Relaxed crystal structures

Na2SrSn4 (C2/c), relaxed in PBE:
{"group": "C2/c", "cell": {"a": 19.212, "b": 6.796, "c": 6.637, "beta": 94.08}, "sites": [["Na", "8f", 0.2017, 0.1018, 0.2003], ["Sr", "4e", 0, 0.2815, 0.25], ["Sn", "8f", 0.0779, 0.7981, 0.2741], ["Sn", "8f", 0.1528, 0.478, 0.5131]]}

Na2ZnSn5 (I-42d), relaxed in PBE:
{"group": "I-42d", "cell": {"a": 6.429, "c": 23.03}, "sites": [["Zn", "4a", 0, 0, 0], ["Sn", "4b", 0, 0, 0.5], ["Sn", "16e", 0.1438, 0.3154, 0.0628], ["Na", "8d", 0.6628, 0.25, 0.125]]}

Na2ZnSn5 (I-42d), relaxed in PBE:
{"group": "I-42d", "cell": {"a": 6.453, "c": 22.628}, "sites": [["Sn", "4a", 0, 0, 0], ["Zn", "4b", 0, 0, 0.5], ["Sn", "16e", 0.1697, 0.3427, 0.0649], ["Na", "8d", 0.6562, 0.25, 0.125]]}

CsNaSn2 (C2/c), relaxed in PBE:
{"group": "C2/c", "cell": {"a": 16.049, "b": 7.226, "c": 15.719, "beta": 129.57}, "sites": [["Cs", "8f", 0.3751, 0.7273, 0.3687], ["Na", "8f", 0.6473, 0.9599, 0.4027], ["Sn", "8f", 0.4447, 0.232, 0.3033], ["Sn", "8f", 0.6083, 0.5096, 0.3623]]}

Cs3NaSn4 (Cmcm), relaxed in PBE:
{"group": "Cmcm", "cell": {"a": 14.697, "b": 9.906, "c": 11.075}, "sites": [["Na", "4a", 0, 0, 0], ["Cs", "4c", 0, 0.7017, 0.25], ["Cs", "8e", 0.2814, 0, 0], ["Sn", "8f", 0, 0.3085, 0.1166], ["Sn", "8g", 0.1046, 0.0969, 0.25]]}

Cs3NaSn4 (Cmcm), relaxed in PBE:
{"group": "Cmcm", "cell": {"a": 7.489, "b": 14.481, "c": 14.152}, "sites": [["Na", "4c", 0, 0.1087, 0.25], ["Cs", "4c", 0, 0.491, 0.25], ["Cs", "8f", 0, 0.6816, 0.9885], ["Sn", "8f", 0, 0.9078, 0.1409], ["Sn", "8g", 0.1971, 0.7635, 0.25]]}

Cs3NaSn4 (C2/c), relaxed in PBE:
{"group": "C2/c", "cell": {"a": 17.167, "b": 10.028, "c": 11.229, "beta": 117.85}, "sites": [["Na", "4a", 0, 0, 0], ["Cs", "4e", 0, 0.6855, 0.25], ["Cs", "8f", 0.2348, 0.3899, 0.3093], ["Sn", "8f", -0.0188, 0.2926, 0.1072], ["Sn", "8f", 0.0984, 0.0765, 0.3035]]}

Cs3NaSn4 (Cmcm), relaxed in PBE:
{"group": "Cmcm", "cell": {"a": 7.379, "b": 17.469, "c": 11.105}, "sites": [["Na", "4a", 0, 0, 0], ["Cs", "4c", 0, 0.7619, 0.25], ["Cs", "8f", 0, 0.6118, 0.947], ["Sn", "8f", 0, 0.1699, 0.1175], ["Sn", "8g", 0.211, 0.0494, 0.25]]}

Rb3NaSn4 (Cmcm), relaxed in PBE:
{"group": "Cmcm", "cell": {"a": 7.152, "b": 17.031, "c": 10.858}, "sites": [["Na", "4a", 0, 0, 0], ["Rb", "4c", 0, 0.7627, 0.25], ["Rb", "8f", 0, 0.6114, 0.9494], ["Sn", "8f", 0, 0.1747, 0.1141], ["Sn", "8g", 0.2207, 0.0519, 0.25]]}
